Relaxed structures: amorphous Ti70N30

A learned potential made each cell by melting and quenching, and DFT then relaxed it at 0 K.

A cell of the glass, with its volume free (30 N and 70 Ti atoms), relaxed in r2SCAN:
100
Lattice="11.0078 0 0 0 11.0078 0 0 0 11.0078" pbc="T T T"
Ti 4.274 0.204 0.089
Ti 6.051 5.317 0.271
N 0.738 1.326 0.532
Ti 7.34 10.405 0.644
Ti 2.972 8.274 0.799
Ti 6.307 2.492 1.128
Ti 10.903 3.021 1.115
Ti 8.408 4.119 1.144
Ti 10.034 8.277 1.078
N 2.762 10.332 1.109
Ti 10.378 0.119 1.327
Ti 5.745 8.038 1.409
N 7.891 8.488 1.369
N 4.944 4.116 1.461
Ti 8.524 1.403 1.996
Ti 1.953 0.971 2.094
Ti 3.749 5.615 2.088
Ti 1.006 6.288 2.054
N 9.978 6.454 2.064
Ti 1.278 9.314 2.204
Ti 8.066 6.826 2.598
Ti 4.066 2.763 2.74
N 9.37 3.132 2.663
Ti 3.913 10.122 2.801
Ti 8.525 9.604 2.99
Ti 6.043 4.724 3.195
Ti 6.128 0.695 3.283
N 5.983 2.669 3.406
Ti 1.741 3.763 3.398
Ti 10.06 4.883 3.418
N 2.345 5.678 3.621
N 2.158 10.447 3.778
Ti 2.871 7.599 3.863
Ti 10.472 7.793 3.86
Ti 10.475 2.144 4.094
Ti 0.227 10.665 4.134
Ti 7.84 3.025 4.231
Ti 5.656 6.913 4.41
Ti 5.931 9.37 4.382
N 4.622 10.902 4.674
N 3.215 3.012 4.76
N 0.284 3.907 4.833
N 9.698 9.684 4.763
Ti 2.909 1.038 4.869
Ti 8.039 0.224 5.083
Ti 3.721 4.958 5.073
Ti 1.035 5.943 5.162
Ti 5.227 2.594 5.39
N 1.687 7.905 5.517
N 9.059 2.014 5.596
Ti 8.516 6.005 5.577
Ti 3.018 9.556 5.615
Ti 8.442 8.57 5.738
N 6.863 9.784 6.092
Ti 1.609 3.228 6.27
Ti 9.865 3.741 6.33
Ti 6.343 4.715 6.255
Ti 9.975 0.268 6.528
N 2.264 5.122 6.607
Ti 5.273 10.997 6.682
Ti 5.596 8.268 6.76
N 3.087 0.109 6.874
Ti 0.509 8.705 7.006
Ti 7.626 2.151 7.082
Ti 2.93 7.018 7.203
N 9.566 5.514 7.27
N 9.521 9.274 7.473
Ti 1.294 0.51 7.722
Ti 7.752 10.162 7.813
Ti 0.517 5.54 7.971
N 1.936 2.479 8.149
Ti 9.286 7.266 8.14
Ti 3.764 1.485 8.372
Ti 2.987 4.314 8.414
N 4.495 7.86 8.369
Ti 6.234 6.426 8.516
Ti 3.194 9.556 8.475
Ti 5.786 3.656 8.78
Ti 8.473 4.403 8.823
N 1.019 9.676 8.792
Ti 0.095 3.227 8.93
N 4.751 10.844 8.994
N 7.435 2.577 9.093
N 2.259 6.148 9.066
Ti 6.376 0.925 9.441
Ti 9.945 9.738 9.412
Ti 5.737 9.143 9.557
Ti 1.014 7.703 9.671
N 7.858 10.521 9.756
Ti 3.948 6.83 9.987
Ti 8.934 1.744 10.121
N 9.884 7.796 10.099
Ti 1.957 2.167 10.212
N 9.648 3.702 10.488
N 5.955 7.183 10.458
Ti 7.872 7.586 10.586
Ti 1.395 10.552 10.598
Ti 1.76 5.057 10.748
Ti 4.078 3.266 10.848
Ti 10.115 5.744 10.851

A cell of the glass, with its volume free (30 N and 70 Ti atoms), relaxed in r2SCAN:
100
Lattice="10.9486 0 0 0 10.9486 0 0 0 10.9486" pbc="T T T"
Ti 10.778 5.841 0.031
N 10.012 2.209 0.129
Ti 2.493 4.612 0.133
Ti 2.83 10.206 0.46
Ti 5.73 10.294 0.471
Ti 5.507 3.113 0.578
N 2.018 1.067 0.742
N 6.455 1.325 0.679
N 6.92 4.612 0.668
Ti 7.847 6.524 0.707
N 7.152 8.588 0.681
Ti 8.432 0.997 0.762
N 4.185 8.875 0.998
Ti 8.963 3.795 1.224
Ti 2.864 7.178 1.255
Ti 0.913 2.655 1.368
N 0.851 7.177 1.455
Ti 5.591 7.618 1.622
N 9.504 5.645 1.686
N 4.408 5.962 1.946
Ti 3.538 1.623 1.969
Ti 9.92 7.632 2.015
Ti 10.126 10.241 2.303
Ti 7.628 9.47 2.433
N 5.033 2.935 2.498
Ti 1.596 0.098 2.685
N 8.455 0.464 2.709
Ti 6.521 1.272 2.694
Ti 6.003 4.809 2.657
Ti 0.516 5.36 2.673
Ti 3.298 4.407 2.767
Ti 4.05 9.519 3.059
Ti 1.29 8.303 3.359
Ti 9.902 1.819 3.452
Ti 8.628 5.718 3.553
N 10.545 6.83 3.893
Ti 1.655 2.498 4.147
Ti 4.166 6.809 4.094
N 1.468 4.558 4.32
N 2.267 9.896 4.279
N 4.516 4.738 4.388
Ti 6.743 7.926 4.425
Ti 4.854 2.541 4.475
Ti 9.689 8.544 4.543
Ti 7.76 3.034 4.596
Ti 8.208 0.012 4.707
N 6.569 1.355 4.771
N 4.801 8.603 4.869
Ti 0.493 10.778 5.228
N 0.128 1.984 5.342
Ti 10.422 3.924 5.271
N 8.397 4.784 5.31
Ti 5.619 10.537 5.273
Ti 0.954 6.315 5.354
Ti 3.094 0.356 5.511
N 2.992 2.399 5.581
Ti 3.004 4.408 5.678
Ti 5.984 4.964 5.775
Ti 2.81 8.554 5.848
N 9.759 10.066 6.146
Ti 9.008 6.464 6.242
Ti 9.534 1.385 6.447
Ti 6.782 1.732 6.841
Ti 8.135 8.995 6.801
Ti 5.377 8.312 6.852
Ti 0.034 8.385 6.857
Ti 1.331 1.913 7.221
Ti 4.117 2.308 7.21
Ti 8.284 3.995 7.16
N 4.261 4.447 7.207
Ti 4.092 6.392 7.821
N 2.981 0.726 7.87
Ti 10.822 5.108 7.904
N 3.479 8.544 7.895
N 8.849 5.692 8.145
Ti 6.888 6.34 8.133
Ti 10.292 10.429 8.333
Ti 4.679 10.606 8.264
Ti 2.017 9.972 8.376
N 7.373 2.939 8.649
Ti 5.57 3.905 8.601
Ti 2.715 4.308 8.587
Ti 7.511 10.601 8.588
N 0.368 8.648 8.787
Ti 1.648 7.013 9.014
Ti 9.503 7.435 9.006
Ti 8.998 1.894 9.148
Ti 6.32 1.498 9.648
N 1.104 5.05 9.585
Ti 6.623 8.237 9.716
Ti 0.316 3.198 9.784
Ti 7.995 4.611 9.794
Ti 3.037 1.829 9.862
Ti 4.038 8.315 9.863
N 3.357 6.401 10.039
N 4.138 3.791 10.117
Ti 5.217 5.716 10.648
Ti 8.827 9.509 10.847
Ti 0.229 0.52 10.872
Ti 0.558 8.684 10.872

A cell of the glass, with its volume free (30 N and 70 Ti atoms), relaxed in r2SCAN:
100
Lattice="10.98 0 0 0 10.98 0 0 0 10.98" pbc="T T T"
Ti 9.453 4.106 0.192
Ti 2.05 10.845 0.407
Ti 8.838 1.432 0.608
N 4.083 0.282 0.998
N 10.687 2.598 1.1
Ti 8.812 9.56 1.195
Ti 1.248 5.866 1.426
Ti 1.778 3.006 1.51
Ti 6.075 0.501 1.568
Ti 0.509 8.737 1.581
Ti 5.158 3.398 1.73
Ti 7.821 4.601 1.754
Ti 10.711 0.7 1.929
Ti 4.48 6.786 1.871
Ti 3.767 9.487 1.884
Ti 7.28 7.469 1.969
Ti 9.714 6.381 2.342
Ti 10.395 3.583 2.834
N 10.254 9.879 2.814
Ti 3.647 1.145 2.864
N 1.341 4.295 2.918
N 0.455 7.168 2.936
N 5.609 1.841 3.064
N 8.011 6.089 3.296
Ti 7.57 2.486 3.413
N 4.172 8.299 3.438
Ti 5.991 9.079 3.386
Ti 1.288 10.623 3.439
Ti 3.166 4.814 3.476
Ti 2.309 7.655 3.475
Ti 6.143 5.393 3.553
Ti 8.502 10.412 3.845
Ti 10.562 8.551 4.332
Ti 0.583 5.609 4.422
N 2.633 0.626 4.606
Ti 5.131 3.202 4.559
Ti 6.03 0.565 4.663
Ti 8.781 4.776 4.84
N 7.981 1.183 4.933
N 10.688 3.759 4.912
N 6.929 4.003 4.909
N 2.598 6.24 4.898
Ti 8.177 7.395 4.882
Ti 1.515 2.485 5.019
Ti 3.741 9.821 4.999
Ti 9.83 1.959 5.083
N 3.264 3.356 5.083
Ti 4.578 7.13 5.102
N 8.827 9.275 5.569
Ti 6.56 9.264 5.917
Ti 1.387 10.673 6.028
Ti 3.828 1.56 6.107
Ti 1.801 7.761 6.236
Ti 3.13 4.887 6.319
Ti 6.341 5.472 6.291
Ti 7.285 2.658 6.421
N 5.043 10.68 6.391
Ti 8.468 0.083 6.589
N 8.207 6.184 6.653
N 1.971 1.51 6.949
Ti 10.762 3.951 6.897
N 5.657 7.478 6.882
N 2.699 9.549 6.934
Ti 10.094 6.428 7.26
Ti 10.132 9.126 7.341
Ti 0.113 1.092 7.667
Ti 4.473 8.959 7.718
N 0.555 7.727 7.916
Ti 5.909 0.624 7.96
Ti 7.332 7.715 7.973
Ti 2.107 3.109 8.208
N 9.481 10.913 8.33
N 6.969 2.696 8.416
N 3.369 4.783 8.398
Ti 2.981 0.468 8.452
Ti 5.065 3.554 8.482
Ti 7.771 4.868 8.473
Ti 1.842 6.175 8.45
Ti 4.832 6.314 8.509
N 0.073 2.903 8.604
Ti 1.68 9.207 8.659
Ti 8.943 2.025 8.756
N 6.066 9.521 8.995
N 6.902 6.542 9.43
Ti 7.849 10.273 9.478
Ti 0.122 4.703 9.63
Ti 0.038 7.583 9.996
Ti 10.481 10.498 10.072
Ti 4.643 10.332 10.237
Ti 0.533 2 10.367
N 1.559 6.133 10.446
Ti 6.791 2.548 10.469
Ti 3.291 4.845 10.496
N 4.986 3.592 10.594
Ti 5.921 8.095 10.558
N 4.493 6.523 10.71
Ti 8.526 6.978 10.689
Ti 2.933 7.793 10.703
Ti 3.85 1.921 10.766
Ti 6.096 5.295 10.812

A cell of the glass, with its volume free (30 N and 70 Ti atoms), relaxed in r2SCAN:
100
Lattice="11.0021 0 0 0 11.0021 0 0 0 11.0021" pbc="T T T"
N 7.821 7.304 0.02
Ti 9.345 3.205 0.241
Ti 1.721 3.847 0.357
Ti 9.813 8.021 0.538
Ti 3.472 10.974 0.451
Ti 3.777 5.307 0.738
Ti 9.115 10.87 0.822
N 0.23 2.748 0.997
Ti 6.556 3.967 0.989
N 0.805 8.437 1.147
Ti 8.438 5.784 1.24
Ti 4.369 8.174 1.214
Ti 4.439 2.449 1.437
Ti 7.21 8.249 1.681
Ti 5.998 10.928 1.72
N 8.489 3.871 1.972
Ti 0.785 6.505 2.036
N 9.007 9.096 2.13
Ti 1.233 1.396 2.162
N 4.727 4.261 2.221
N 4.206 10.073 2.174
Ti 2.374 9.149 2.432
Ti 10.912 9.759 2.46
Ti 10.408 3.619 2.647
Ti 7.721 2.015 2.673
Ti 5.636 6.02 2.681
N 7.665 6.658 2.896
N 5.708 1.607 2.98
Ti 2.739 3.968 3.238
Ti 3.845 0.844 3.305
Ti 9.323 7.588 3.55
Ti 8.096 10.071 3.691
Ti 10.135 0.917 3.809
Ti 8.19 4.82 3.849
Ti 2.908 6.889 3.772
N 2.229 1.913 3.906
Ti 5.487 3.465 3.959
Ti 4.814 9.148 3.998
N 8.216 0.975 4.423
N 10.613 9.988 4.414
Ti 0.1 5.702 4.535
N 2.778 8.872 4.546
N 6.292 5.242 4.574
Ti 1.527 0.027 4.719
N 9.95 4.034 4.738
Ti 6.249 0.857 4.829
Ti 0.676 2.905 4.837
Ti 6.948 7.268 4.769
Ti 0.781 8.391 5.035
N 8.305 8.758 5.274
Ti 4.724 6.017 5.542
Ti 8.87 2.478 5.603
Ti 2.99 2.33 5.765
Ti 2.376 5.047 5.913
N 5.428 7.962 5.904
Ti 9.753 10.04 6.199
Ti 3.946 10.961 6.24
Ti 6.958 4.589 6.397
Ti 9.186 7.239 6.412
Ti 3.426 8.264 6.423
Ti 6.674 9.451 6.522
N 5.878 0.354 6.784
Ti 10.032 4.659 6.82
N 10.825 8.458 6.858
Ti 0.438 1.299 7.065
N 9.446 1.004 7.167
Ti 5.142 2.348 7.18
Ti 0.921 6.74 7.312
N 8.263 3.426 7.359
Ti 7.508 1.302 7.577
Ti 6.057 7.155 7.789
Ti 1.334 9.52 7.817
N 3.393 9.949 7.835
Ti 4.731 4.712 7.993
N 10.033 6.252 8.101
Ti 1.752 3.629 8.281
Ti 9.669 2.74 8.576
N 5.947 9.034 8.557
Ti 3.288 6.249 8.703
Ti 2.686 0.729 8.791
Ti 10.176 8.22 8.822
Ti 5.423 10.983 8.77
N 0.767 0.158 8.871
Ti 9.702 0.004 8.951
N 6.108 1.991 8.984
Ti 7.055 3.813 9.089
Ti 8.398 6.261 9.327
Ti 3.98 8.832 9.403
Ti 10.94 5.453 9.756
Ti 7.511 9.01 9.798
N 2.352 2.49 9.885
Ti 4.356 2.781 9.898
N 9.402 1.448 10.279
Ti 0.52 1.678 10.251
N 9.626 9.543 10.279
Ti 7.298 1.394 10.474
Ti 5.9 6.477 10.578
N 3.851 7.082 10.564
Ti 1.777 7.494 10.624
Ti 0.782 9.97 10.683
